Relaxed structures from a DFT study of a free-standing 0.73 nm thick (110) film of Co (Fm-3m); 6 atomic layers

They can include metastable forms, forms that only their symmetry keeps from distorting, and reference structures, such as a clean host or a free molecule. Many lattices were held, and may come from another functional.

A film (6 Co atoms, net moment 10 μB), relaxed in PBEsol:
6
Lattice="2.4482 0 0 0 3.4623 0 0 0 21.1" pbc="T T F"
Co 1.224 1.731 7.612
Co 0 0 8.665
Co 1.224 1.731 9.944
Co 0 0 11.156
Co 1.224 1.731 12.435
Co 0 0 13.488
